Relaxed structures: RuTa on amorphous Al2O3

The learned potential PET-MAD made the oxide and the electrode by melting and quenching. DFT then relaxed the atoms toward forces of 0.1 eV/Å.

A periodic stack of oxide and electrode (Al58O87Ru39Ta38), relaxed in r2SCAN:
222
Lattice="10.5 0 0 0 10.5 0 0 0 28.1046" pbc="T T T"
Al 2.931 6.063 0.053
O 9.301 2.3 0.168
O 6.848 6.575 0.278
Al 5.275 1.158 0.445
Al 2.024 2.821 0.397
O 3.796 2.208 0.514
O 1.297 6.526 0.47
Al 8.745 9.997 0.484
O 9.348 8.23 0.584
O 9.506 5.634 0.693
Al 5.619 5.563 1.106
O 1.399 1.132 1.241
O 0.633 3.723 1.175
Al 7.888 7.562 1.279
O 3.152 8.96 1.449
O 7.282 9.177 1.491
O 4.013 6.119 1.566
Al 0.464 5.41 1.805
Al 9.619 2.133 1.945
O 8.974 0.442 1.996
O 6.18 1.216 1.977
O 8.313 3.22 2.522
O 6.213 4.632 2.455
O 7.691 6.714 2.79
Al 7.26 10.391 2.777
Al 1.381 0.804 2.965
O 1.636 5.973 3.029
Al 8.167 4.943 3.084
Al 2.751 9.185 3.051
Al 6.796 2.433 3.156
Al 3.33 6.242 3.191
O 0.31 2.114 3.404
O 9.883 5.312 3.371
O 0.966 9.593 3.403
O 3.046 0.397 3.561
O 3.322 7.826 3.996
O 6.351 9.221 4.009
O 7.563 1.093 4.117
Al 5.653 4.713 4.186
O 3.836 4.89 4.2
Al 7.032 7.553 4.194
O 5.536 2.921 4.312
Al 0.601 5.916 4.514
O 7.473 4.533 4.678
O 5.761 6.45 4.78
Al 0.576 2.789 5.081
Al 0.585 9.204 5.115
O 8.352 7.71 5.248
O 0.969 7.45 5.345
Al 3.009 0.607 5.359
O 1.286 4.471 5.359
O 1.915 1.868 5.586
Al 5.741 9.786 5.641
O 9.454 2.543 5.727
O 4.719 0.734 5.809
Al 8.288 1.089 5.753
Al 3.064 4.586 5.832
Al 2.892 7.915 5.787
O 2.217 9.579 5.838
O 9.709 10.097 5.773
Al 5.386 2.396 6.009
Al 8.214 3.791 6.105
O 4.712 8.479 6.261
O 3.408 6.285 6.4
Al 8.512 8.928 6.419
O 7.265 10.186 6.438
O 7.097 2.433 6.497
Al 5.158 6.772 6.455
O 4.203 3.523 6.661
O 8.937 5.14 6.925
O 6.327 6.19 7.546
O 8.549 8.016 7.91
Al 8.029 6.269 8.014
Ru 9.822 4.465 8.732
Ru 3.891 2.926 9.029
Ta 2.24 1.033 9.307
Ta 9.323 8.929 9.537
Ru 10.113 0.951 9.561
Ru 8.066 2.952 9.731
Ru 5.711 5.693 9.698
Ta 0.79 6.269 9.732
Ru 1.278 3.379 9.778
Ru 1.282 8.811 9.804
Ru 5.279 0.94 10.168
Ta 3.922 7.381 10.441
Ta 8.416 5.344 10.687
Ta 7.823 0.741 10.82
Ta 5.766 3.336 10.814
Ta 3.2 4.728 10.92
Ru 5.968 9.03 10.948
Ru 3.377 9.909 10.916
Ta 10.033 2.888 11.605
Ru 9.778 7.719 11.607
Ta 0.297 10.436 11.749
Ta 3.042 2.008 11.83
Ru 0.63 5.297 11.956
Ta 6.024 6.01 12.21
Ta 1.75 7.918 12.333
Ru 7.588 3.433 12.6
Ta 7.816 8.887 12.649
Ta 5.595 0.874 12.72
Ru 3.254 6.103 13.119
Ta 4.676 8.437 13.071
Ru 8.683 0.91 13.274
Ru 1.852 3.664 13.405
Ru 2.696 10.165 13.436
Ta 4.792 3.865 13.487
Ta 8.817 6.084 13.455
Ru 0.817 1.343 13.82
Ru 0.117 9.199 14.199
Ru 0.632 6.365 14.402
Ta 9.577 3.4 14.493
Ru 6.843 7.548 14.727
Ru 6.587 2.1 14.83
Ta 3.508 1.939 14.89
Ru 7.229 4.807 14.929
Ru 4.863 9.951 15.143
Ta 2.607 7.992 15.244
Ru 4.781 6.218 15.284
Ta 7.587 10.257 15.311
Ta 2.442 4.753 15.561
Ta 9.06 7.761 15.931
Ru 9.837 0.691 16.012
Ru 2.187 0.234 16.099
Ru 0.982 2.747 16.138
Ta 5.268 3.804 16.321
Ru 9.646 5.084 16.559
Ta 8.259 2.648 17.055
Ta 5.518 0.955 17.171
Ru 1.193 6.67 17.188
Ta 6.323 8.509 17.165
Ta 0.619 9.232 17.281
Ru 3.31 2.609 17.546
Ta 7.214 5.732 17.475
Ru 3.683 8.696 17.574
Ta 3.865 5.933 17.684
Ta 8.417 10.341 18.14
Ta 0.688 4.14 18.284
Ru 0.55 1.498 18.367
Ru 5.559 4.12 18.715
Ta 2.725 0.156 18.832
Ta 9.376 7.251 18.871
Ru 5.477 7.11 19.105
Ru 7.183 1.782 19.215
Ru 8.632 4.222 19.259
Ta 2.088 7.617 19.297
Ta 5.735 9.805 19.475
Ru 4.584 1.583 19.596
Ru 0.313 9.427 19.679
Ta 9.503 2.035 20.155
O 1.946 6.165 20.64
Al 6.728 5.154 20.699
O 6.624 6.905 21.026
O 9.427 7.152 21.01
O 6.744 9.333 21.08
Al 3.658 5.639 21.261
O 6.12 1.778 21.537
O 5.171 4.57 21.602
Al 0.534 6.637 21.668
Al 9.104 4.258 21.859
O 4.059 7.198 22.128
Al 5.589 8.103 22.05
Al 6.662 0.213 22.167
Al 8.104 7.026 22.267
O 9.257 2.613 22.49
Al 5.303 3.027 22.454
O 0.043 5.105 22.554
O 7.686 5.221 22.564
O 2.823 5.059 22.775
O 5.174 9.763 22.785
O 1.287 7.539 22.947
O 7.951 0.344 23.239
O 4.099 1.963 23.204
O 6.664 7.467 23.386
Al 2.947 6.809 23.59
Al 1.371 4.736 23.696
O 9.084 7.423 23.737
Al 4.405 0.277 23.89
Al 8.68 1.718 23.925
Al 6.259 5.464 23.935
O 6.022 3.639 23.979
O 1.491 3.104 24.373
Al 3.003 2.288 24.548
O 4.63 6.075 24.548
O 2.812 0.496 24.646
Al 0.212 7.341 24.556
O 3.353 8.319 24.712
O 1.591 6.087 24.817
Al 7.684 7.742 24.925
O 10.028 1.226 25.043
O 0.556 9.132 24.964
O 5.621 0.601 25.144
Al 5.904 2.386 25.328
Al 2.203 9.496 25.282
O 7.714 2.265 25.393
O 7.21 5.983 25.403
Al 4.582 7.416 25.642
O 8.145 9.361 25.578
Al 0.444 2.596 25.736
O 4.146 2.916 25.697
Al 9.736 10.052 25.673
O 6.042 8.304 25.898
O 9.888 7.131 26.158
O 10.345 4.044 26.345
Al 6.502 9.977 26.331
O 1.534 1.924 26.963
Al 6.97 5.416 27.01
O 2.342 9.715 27.049
Al 7.804 2.221 27.227
O 5.939 2.327 27.301
O 3.788 7.353 27.256
Al 4.341 3.428 27.368
O 10.147 10.269 27.405
O 7.557 0.408 27.522
O 7.875 4.049 27.458
O 5.331 4.88 27.589
O 5.064 10.111 27.701
Al 1.225 0.368 27.773
O 2.824 4.335 27.811
Al 10.255 6.998 27.796
Al 9.617 4.05 27.895
Al 3.706 9.023 27.969

A periodic stack of oxide and electrode (Al58O87Ru39Ta38), relaxed in r2SCAN:
222
Lattice="10.5 0 0 0 10.5 0 0 0 27.7116" pbc="T T T"
O 7.029 2.508 0.225
O 2.351 1.856 0.324
O 6.639 7.573 0.419
O 2.087 9.9 0.617
Al 8.186 1.274 0.802
Al 2.058 8.008 0.751
Al 0.234 10.016 0.948
O 3.952 8.19 1.037
O 5.007 3.609 1.109
Al 6.804 4.2 1.073
O 0.188 3.265 1.189
Al 1.353 4.708 1.261
O 2.272 6.347 1.431
Al 2.364 0.863 1.75
O 0.526 8.344 1.759
O 10.344 5.54 1.9
O 6.426 5.611 2.22
Al 6.924 7.292 2.163
O 0.759 0.561 2.413
O 8.564 0.815 2.411
O 7.915 3.74 2.357
Al 9.636 4.003 2.43
Al 4.083 3.254 2.584
O 2.603 4.221 2.635
Al 10.34 7.078 2.798
O 8.528 7.379 2.827
Al 4.266 8.445 2.767
O 3.594 1.529 2.893
O 6.002 8.613 3.012
Al 2.665 5.925 3.081
Al 9.936 1.214 3.4
O 4.049 6.851 3.578
O 10.105 2.944 3.768
Al 6.966 4.533 3.775
O 5.141 3.781 3.949
O 1.231 6.42 3.917
O 3.519 9.586 3.916
O 9.062 5.307 4.367
Al 8.331 6.961 4.619
Al 3.804 0.891 4.687
O 6.71 6.12 4.747
Al 6.183 9.377 4.687
O 10.004 7.928 4.807
O 5.785 0.628 4.87
O 9.863 0.444 4.986
O 7.633 3.304 4.959
Al 5.071 6.599 5.047
O 7.709 8.69 5.142
Al 9.384 3.747 5.211
O 3.035 2.485 5.381
Al 0.795 6.936 5.54
Al 9.272 9.391 5.515
Al 4.321 3.671 5.606
O 5.068 8.274 5.601
Al 6.831 1.934 5.738
Al 3.408 8.91 5.703
O 4.118 5.41 5.912
O 2.248 7.701 6.093
O 3.416 0.036 6.261
O 10.448 2.977 6.41
O 5.532 2.826 6.552
O 10.381 6.025 6.676
Al 9.909 1.146 6.823
O 8.111 1.48 6.797
Al 1.758 2.726 6.9
O 1.221 1 7.196
O 9.424 9.758 7.191
Ta 3.379 5.893 7.824
Al 2.669 0.197 7.998
Ru 2.101 7.946 8.441
Ta 5.622 2.995 8.552
Ta 10.089 6.301 8.579
Ru 8.225 2.16 8.935
Ru 2.735 3.796 9.04
Ta 8.545 9.595 8.998
Ru 6.21 10.387 9.119
Ta 0.144 3.689 9.419
Ru 5.219 5.374 9.457
Ta 4.464 8.418 9.578
Ru 10.491 0.631 9.656
Ru 4.315 1.359 9.781
Ru 7.789 7.1 9.826
Ta 7.771 4.499 9.882
Ru 10.378 8.225 10.106
Ta 2.122 6.242 10.347
Ru 2.228 9.789 10.444
Ta 1.96 1.787 10.965
Ta 7.17 1.484 11.098
Ta 4.585 3.588 11.337
Ru 6.657 9.231 11.424
Ru 9.694 2.614 11.486
Ta 9.73 5.818 11.474
Ta 6.014 6.455 11.642
Ta 9.643 10.447 11.843
Ru 1.709 4.162 11.933
Ru 3.92 8.151 11.974
Ta 4.659 0.333 12.087
Ru 1.194 7.783 12.193
Ru 7.422 3.958 12.337
Ru 8.598 7.899 12.542
Ta 2.075 10.196 13.022
Ta 3.218 5.84 13.178
Ru 5.769 2.275 13.604
Ta 3.134 2.43 13.64
Ru 9.849 4.21 13.6
Ta 7.226 10.067 13.735
Ru 0.605 1.692 13.834
Ru 8.413 1.78 13.805
Ru 5.431 4.95 13.937
Ta 7.912 5.987 13.929
Ta 5.398 7.865 14.209
Ru 10.303 9.259 14.214
Ta 0.492 6.6 14.296
Ru 2.686 8.225 14.524
Ru 1.727 4.302 14.733
Ta 4.519 0.192 15.001
Ru 7.598 3.786 15.32
Ta 8.617 8.068 15.788
Ta 9.095 0.433 15.893
Ta 1.525 10.365 15.94
Ta 10.104 3.047 15.999
Ru 6.519 1.471 16.071
Ta 3.68 6.203 16.052
Ta 4.797 3.441 16.16
Ru 6.457 6.258 16.241
Ru 2.334 2.254 16.278
Ru 9.524 5.595 16.26
Ru 6.389 9.209 16.363
Ru 1.011 7.745 16.724
Ru 3.582 8.886 16.861
Ta 1.755 4.566 17.449
Ta 4.01 0.841 17.661
Ta 7.485 4.422 17.768
Ru 9.695 9.652 17.86
Ru 8.67 2.064 18.109
Ta 5.354 7.574 18.119
Ta 0.693 1.319 18.17
Ta 7.255 0.102 18.438
Ru 5.797 2.631 18.437
Ta 9.939 6.643 18.452
Ru 7.736 7.724 18.475
Ta 2.521 7.036 18.568
Ta 4.455 5.035 18.701
Ru 2.076 9.805 18.69
Ru 10.234 4.208 18.844
O 7.153 0.129 20.502
Al 3.224 0.523 20.551
O 4.664 1.843 20.569
O 8.033 8.115 20.595
Al 9.041 2.242 20.706
O 4.633 4.531 20.8
O 1.994 9.758 20.848
O 10.256 3.547 20.896
O 9.82 0.666 21.132
O 2.283 1.986 21.236
Al 8.588 9.721 21.204
Al 5.793 0.764 21.389
Al 3.729 3.105 21.446
O 4.519 10.033 21.471
Al 7.368 7.035 21.718
Al 0.61 10.139 21.743
Al 1.145 3.2 21.833
O 5.524 7.2 21.774
O 7.199 5.252 22.028
Al 5.41 5.454 22.041
O 2.387 4.412 22.118
O 10.049 8.797 22.054
Al 4.551 8.561 22.38
O 8.407 2.561 22.615
O 6.132 1.453 22.934
O 8.121 10.072 22.947
Al 8.169 4.239 23.156
O 4.077 2.966 23.262
O 7.933 7.468 23.321
O 1.087 0.032 23.443
O 0.72 2.821 23.541
O 3.151 8.518 23.504
Al 3.234 4.472 23.646
Al 9.194 8.724 23.627
Al 7.767 1.129 23.735
O 4.755 5.411 23.734
O 5.534 8.979 23.808
O 9.55 4.951 24.049
Al 1.677 9.081 24.275
Al 0.441 1.33 24.445
Al 5.136 1.976 24.361
Al 0.483 4.173 24.648
Al 6.858 8.149 24.557
O 0.188 8.205 24.594
O 7.263 4.325 24.725
O 9.296 0.883 24.914
O 2.067 5.013 24.86
Al 4.133 9.475 24.853
O 4.001 0.754 24.953
O 6.612 1.151 25.25
Al 5.674 5.091 25.315
O 8.217 8.961 25.341
O 6.492 6.753 25.588
O 5.021 3.421 25.8
Al 8.703 4.678 25.821
O 2.537 9.53 25.754
O 1.391 1.594 25.875
O 10.124 3.615 26.123
Al 10.479 7.676 26.27
O 5.22 9.052 26.291
O 9.239 6.427 26.39
Al 8.973 10.314 26.378
Al 2.544 5.679 26.515
Al 6.049 0.126 26.591
Al 2.85 0.713 26.579
O 4.258 6.165 26.578
O 1.579 7.174 26.854
Al 7.609 6.714 26.963
O 10.089 9.125 27.168
Al 0.765 2.608 27.328
O 7.44 4.978 27.278
O 4.688 0.97 27.375
Al 5.294 2.615 27.383
O 1.876 4.329 27.353
Al 4.973 7.641 27.361
O 7.537 10.44 27.49
O 9.844 1.002 27.704

A periodic stack of oxide and electrode (Al58O87Ru39Ta38), relaxed in r2SCAN:
222
Lattice="10.5 0 0 0 10.5 0 0 0 28.2943" pbc="T T T"
O 8.574 8.336 0.016
O 6.293 0.036 0.315
O 8.563 1.708 0.335
O 0.606 10.244 0.316
O 5.965 7.39 0.514
Al 6.891 8.873 0.664
Al 6.829 5.887 0.802
Al 9.706 7.202 0.829
Al 10.067 1 0.906
Al 3.842 6.175 1.338
Al 2.591 1.555 1.424
Al 2.058 8.965 1.379
O 5.364 5.062 1.509
Al 7.41 0.869 1.707
O 0.712 7.736 1.717
O 0.872 1.88 1.83
O 8.318 6.423 1.821
O 6.42 2.234 2.229
O 3.523 2.841 2.159
O 3.396 7.794 2.251
O 7.166 9.549 2.289
O 2.608 10.472 2.305
O 9.184 0.555 2.383
Al 5.231 3.454 2.42
O 2.564 5.361 2.354
Al 1.41 6.578 2.997
Al 10.327 1.382 3.389
Al 2.845 3.872 3.474
O 10.379 5.888 3.516
Al 8.673 6.298 3.542
O 9.849 2.855 3.924
O 4.56 4.277 3.919
Al 2.495 0.412 4.048
Al 7.106 9.209 3.996
Al 3.786 8.033 4.081
O 5.62 8.265 4.323
O 1.897 7.627 4.356
O 8.234 7.776 4.379
O 0.746 0.303 4.524
O 2.883 2.039 4.589
Al 10.244 4.336 4.585
O 1.647 4.537 4.587
O 8.452 4.992 4.689
O 7.454 0.184 4.849
O 3.496 9.73 4.828
O 4.053 6.712 5.373
Al 4.636 5.025 5.502
O 5.536 2.398 5.647
Al 6.995 1.518 5.87
Al 5.625 7.503 5.992
Al 1.286 7.693 6
O 10.169 8.516 6.04
Al 3.899 2.285 6.065
O 6.179 5.648 6.108
Al 8.631 7.706 6.136
Al 0.293 10.197 6.169
Al 7.736 4.735 6.308
O 8.084 2.912 6.354
O 0.159 3.816 6.388
Al 1.767 4.549 6.359
O 3.463 4.005 6.461
Al 3.516 9.829 6.632
O 7.135 8.329 6.723
O 1.824 9.288 6.719
O 1.496 6.219 6.955
O 8.805 6.152 6.977
O 4.826 8.797 7.023
O 10.187 0.917 7.235
O 3.547 0.975 7.272
Al 9.623 2.651 7.283
O 6.756 0.685 7.468
Al 6.3 9.456 7.899
Ru 1.559 8.954 8.924
Ru 6.422 4.898 9.002
Ta 8.663 5.981 8.998
Ta 1.583 6.362 9.052
Ta 6.995 1.615 9.242
Ru 8.497 8.802 9.376
Ta 9.889 0.693 9.537
Ta 3.652 0.993 9.495
Ru 9.249 3.341 9.605
Ru 4.891 3.076 9.937
Ru 2.12 3.369 10.038
Ru 3.785 5.786 10.068
Ru 5.628 9.722 10.299
Ta 6.117 7.072 10.44
Ta 3.366 8.374 10.507
Ru 10.44 5.43 10.747
Ta 0.087 8.273 10.799
Ru 1.487 0.363 10.948
Ta 7.376 4.216 11.164
Ta 7.954 9.715 11.493
Ru 8.294 6.765 11.643
Ru 8.423 1.794 11.747
Ta 0.337 2.553 11.754
Ta 5.842 1.544 11.885
Ta 2.161 5.62 12.024
Ru 5.045 4.477 12.168
Ru 3.688 0.226 12.306
Ta 3.093 2.837 12.306
Ru 4.245 6.767 12.877
Ta 5.54 8.969 12.902
Ta 1.936 8.559 12.969
Ru 10.071 10.004 13.038
Ru 9.328 4.449 13.076
Ru 10.473 6.997 13.248
Ru 6.997 3.186 13.839
Ru 7.421 0.454 13.869
Ta 7.277 5.83 13.944
Ru 7.901 8.33 13.911
Ta 1.684 0.874 14.025
Ta 0.991 4.031 14.248
Ru 9.445 2.01 14.254
Ta 4.733 1.238 14.58
Ru 3.683 9.09 14.608
Ta 4.701 4.405 14.671
Ta 2.587 6.384 15.21
Ru 5.327 6.918 15.29
Ta 9.241 9.833 15.519
Ru 2.837 2.96 15.601
Ta 10.29 6.561 15.685
Ta 6.18 9.396 15.808
Ta 8.938 4.002 16.023
Ta 7.304 1.669 16.173
Ta 1.465 9.065 16.165
Ta 0.356 1.761 16.341
Ru 7.848 7.208 16.353
Ru 3.405 0.34 16.557
Ru 6.616 4.771 16.642
Ru 1.072 4.466 17.068
Ru 3.735 8.22 17.092
Ru 5.053 2.526 17.197
Ta 3.998 5.075 17.591
Ru 9.936 8.303 17.597
Ru 7.683 9.585 17.957
Ta 1.549 6.781 18.116
Ta 5.974 7.443 18.069
Ru 0.865 0.184 18.181
Ta 5.357 0.2 18.195
Ta 2.652 2.256 18.222
Ru 8.704 1.392 18.295
Ta 8.862 5.772 18.288
Ta 7.039 3.273 18.722
Ta 10.393 3.222 18.869
Ta 2.809 9.534 19.137
Ru 6.54 5.606 19.488
Ru 3.645 6.819 19.471
Ru 2.551 4.207 19.591
Al 9.581 9.782 19.846
Ru 0.185 5.471 19.933
Al 8.449 1.765 21.015
O 7.014 3.327 21.008
O 0.039 8.768 21.052
O 9.674 0.505 21.198
O 2.542 9.639 21.191
O 6.853 5.893 21.495
O 4.68 1.16 21.604
O 3.288 6.482 21.561
O 3.379 3.58 21.695
O 9.679 6.002 21.681
O 1.391 1.642 21.803
O 9.341 3.196 21.846
Al 8.268 4.787 21.817
O 5.258 8.661 21.764
Al 0.801 10.334 21.76
Al 3.434 8.238 21.88
O 7.111 0.978 21.977
Al 5.952 2.367 22.034
Al 3.117 1.856 22.07
Al 6.58 7.48 22.188
Al 9.667 7.758 22.163
Al 5.787 10.311 22.218
O 8.052 8.328 22.342
Al 2.855 5.047 22.51
Al 0.429 2.933 22.587
O 1.127 4.598 22.929
O 0.828 9.991 23.494
O 8.466 5.198 23.649
O 0.163 7.36 23.644
O 3.054 8.046 23.605
O 5.473 2.708 23.704
Al 10.3 5.62 23.732
O 3.041 1.305 23.789
O 6.034 7.064 23.847
O 5.456 10.313 23.937
O 3.819 5.282 24.047
O 0.397 2.332 24.246
Al 4.292 7.011 24.385
Al 1.364 8.459 24.536
Al 1.497 0.775 24.585
Al 4.601 1.314 24.67
Al 7.239 5.998 24.716
Al 4.903 4.018 24.812
O 6.155 4.932 25.482
O 0.108 5.087 25.466
Al 5.696 9.438 25.495
O 2.117 9.821 25.542
O 3.974 2.807 25.7
Al 0.315 3.174 25.844
O 2.02 7.085 25.857
O 4.617 7.989 25.873
O 8.375 6.636 25.952
O 7.281 9.176 26.025
O 4.907 0.376 26.197
O 10.366 8.866 26.186
O 1.284 1.562 26.348
Al 8.707 8.36 26.473
O 9.222 3.413 26.62
Al 9.155 5.249 26.809
Al 2.723 2.516 26.865
O 1.7 3.947 26.945
Al 1.419 5.719 26.865
Al 3.278 7.692 26.981
Al 1.173 9.756 27.021
O 6.207 2.585 27.458
Al 5.295 1.172 27.705
Al 7.825 3.036 27.697
O 10.393 6.089 27.875
O 3.102 6.246 28.003
O 2.566 8.929 27.985
O 7.812 4.839 28.058
O 3.476 1.577 28.177

A periodic stack of oxide and electrode (Al58O87Ru39Ta38), relaxed in r2SCAN:
222
Lattice="10.5 0 0 0 10.5 0 0 0 27.9487" pbc="T T T"
O 7.848 2.745 0.007
O 8.779 5.316 0.021
O 8.095 0.047 0.336
O 5.133 2.857 0.341
O 5.724 6.237 0.408
Al 7.509 6.512 0.487
Al 4.815 4.722 0.571
O 3.048 4.84 0.966
O 3.423 8.129 0.954
O 4.23 0.403 1.182
O 7.204 8.174 1.233
Al 6.628 2.776 1.284
O 0.478 5.887 1.332
Al 1.859 7.231 1.275
Al 5.239 7.882 1.297
Al 0.493 1.701 1.399
Al 2.646 9.824 1.377
O 1.333 3.115 1.854
Al 8.339 0.395 2.003
O 1.791 0.727 2.122
O 6.127 4.229 2.122
O 1.223 8.745 2.07
O 6.796 1.298 2.285
O 8.043 6.115 2.285
Al 1.893 4.739 2.42
O 9.602 1.564 2.518
Al 5.248 0.421 2.734
Al 9.787 5.789 2.692
O 5.24 9.181 2.667
O 8.98 9.457 2.691
Al 8.05 7.975 2.813
O 2.394 6.458 2.87
O 5.43 6.835 2.98
Al 2.474 2.147 3.105
O 3.048 3.819 3.434
Al 6.416 5.444 3.411
O 4.037 1.397 3.568
O 9.629 7.323 3.634
Al 0.175 8.87 3.578
O 0.28 4.708 3.657
Al 5.526 8.239 4.143
Al 10.158 1.49 4.234
Al 2.65 7.071 4.492
O 7.287 7.97 4.473
O 5.993 0.136 4.597
O 1.335 1.925 4.551
O 10.242 10.282 4.652
O 7.707 5.371 4.791
O 5.303 4.878 4.917
O 1.277 8.082 4.886
Al 3.668 4.27 4.984
Al 4.697 1.332 5.244
O 4.071 8.002 5.189
O 8.889 2.108 5.301
Al 8.685 6.991 5.287
Al 7.314 1.115 5.354
O 6.182 2.464 5.413
Al 0.629 4.852 5.388
O 2.374 5.48 5.396
O 3.538 2.697 5.798
Al 6.719 4.158 5.764
O 10.139 6.148 5.936
O 3.452 0.139 5.952
Al 2.091 1.297 6.088
O 9.489 8.354 6.404
Al 9.714 10.083 6.373
O 8.033 0.058 6.529
Al 0.583 7.55 6.591
O 0.149 3.752 6.701
Al 3.68 9.002 6.774
O 0.713 0.442 6.971
Al 9.099 2.896 7.166
O 7.632 3.881 7.209
O 2.048 8.379 7.355
Ru 2.704 3.119 7.727
Ru 6.738 0.445 8.101
Ru 2.263 6.209 8.545
Ta 4.508 1.754 8.686
Ta 0.672 4.307 8.713
Ta 1.232 1.265 8.815
Ta 5.284 9.481 9.234
Ru 6.79 2.913 9.283
Ta 1.72 8.685 9.461
Ru 9.529 2.029 9.557
Ru 10.142 7.124 9.631
Ta 3.758 4.404 9.7
Ru 8.697 4.68 9.659
Ta 4.393 7.036 10.005
Ru 9.724 9.718 10.068
Ru 7.361 7.938 10.285
Ru 3.3 0.416 10.369
Ta 7.372 0.795 10.517
Ru 6.146 5.13 10.758
Ta 1.515 6.137 11.049
Ta 5.063 2.519 11.439
Ru 2.497 2.995 11.368
Ta 0.897 0.385 11.541
Ta 10.463 3.454 11.51
Ta 8.803 6.141 11.645
Ru 3.131 8.525 11.586
Ru 7.862 3.137 11.712
Ru 5.554 9.998 11.803
Ru 0.206 8.153 12.251
Ta 8.352 9.264 12.309
Ta 6.088 7.375 12.386
Ta 3.989 5.389 12.481
Ru 3.267 0.682 13.009
Ru 9.49 1.094 13.079
Ta 6.662 4.505 13.445
Ru 1.53 4.629 13.377
Ta 6.409 1.217 13.569
Ru 2.454 7.124 13.632
Ru 9.43 4.535 13.711
Ru 4.04 3.204 13.87
Ta 1.407 2.217 14.049
Ru 8.096 6.927 14.032
Ta 4.081 9.06 14.174
Ta 1.274 9.649 14.16
Ru 6.556 9.182 14.411
Ta 0.098 6.711 14.839
Ru 9.305 9.269 14.77
Ta 8.605 2.534 14.885
Ta 5.327 6.437 15.169
Ru 4.784 0.759 15.502
Ta 2.757 5.113 15.676
Ru 0.1 0.933 15.889
Ta 5.698 3.337 15.908
Ru 0.34 3.853 15.977
Ta 8.272 5.046 16.147
Ru 2.415 7.854 16.141
Ru 2.941 2.525 16.413
Ta 7.492 0.374 16.452
Ta 7.818 7.88 16.463
Ru 5.152 8.782 16.757
Ta 2.676 10.28 16.809
Ta 0.089 8.927 16.983
Ru 10.492 6.348 17.406
Ta 9.562 2.456 17.73
Ru 5.922 6.083 17.672
Ru 7.071 3.437 17.952
Ta 5.131 1.111 18.065
Ru 1.915 4.669 18.106
Ta 4.274 4.142 18.201
Ta 3.555 7.202 18.163
Ta 2.1 2.065 18.58
Ru 0.208 0.478 18.712
Ta 8.324 6.168 18.779
Ru 8.766 8.617 18.801
Ru 7.509 0.753 18.874
Ta 6.255 8.819 18.881
Ru 3.747 9.831 19.137
O 9.259 5.359 20.354
O 0.043 0.013 20.861
Al 10.285 6.813 20.981
O 2.906 10.415 21.026
O 1.33 7.791 21.326
O 7.827 1.208 21.356
Al 1.385 9.554 21.402
Al 8.991 4.057 21.48
Al 9.495 1.077 21.733
O 10.206 2.778 21.712
O 7.276 3.819 21.747
Al 3.542 1.269 21.934
O 4.931 2.386 21.927
O 0.845 5.46 21.98
O 9.164 7.646 22.014
Al 6.663 2.208 22.138
O 6.308 6.755 22.199
O 2.565 2.748 22.322
Al 1.104 3.712 22.405
Al 2.081 6.686 22.626
O 3.4 5.382 22.803
Al 7.656 7.85 22.816
Al 4.104 3.715 22.919
Al 7.215 5.276 22.936
O 3.56 7.824 22.911
O 8.993 4.895 23.042
Al 4.812 6.519 23.214
O 1.543 9.844 23.207
O 4.004 0.388 23.497
O 9.426 0.538 23.49
O 5.636 4.657 23.514
O 7.079 9.301 23.489
Al 3.204 9.325 23.716
O 6.592 1.542 23.885
O 0.773 4.045 24.099
Al 10.254 5.592 24.103
Al 7.756 0.189 24.193
O 7.772 6.643 24.154
Al 0.411 0.114 24.328
O 1.059 6.935 24.255
Al 4.941 1.406 24.635
O 4.287 3.041 24.631
O 5.153 6.524 25.018
O 1.012 1.547 25.227
Al 5.106 4.614 25.335
O 3.096 8.739 25.403
Al 0.297 3.2 25.542
Al 6.849 6.601 25.598
Al 1.402 8.017 25.721
O 9.67 5.3 25.752
O 0.557 9.609 25.756
O 9.136 2.695 25.906
O 7.883 0.049 25.955
O 6.799 4.793 26.036
O 4.634 0.633 26.226
Al 8.318 4.121 26.679
Al 1.345 0.682 26.769
O 4.072 4.581 26.755
O 7.657 7.545 26.835
Al 3.999 9.446 26.778
O 0.957 4.144 26.963
Al 8.653 1.311 27.081
O 1.154 7.105 27.236
O 2.575 2.114 27.373
Al 0.012 5.67 27.387
Al 7.263 9.234 27.391
Al 2.595 3.891 27.462
O 5.488 8.946 27.522
O 2.461 10.05 27.536
O 10.439 1.186 27.764
Al 4.17 1.493 27.763
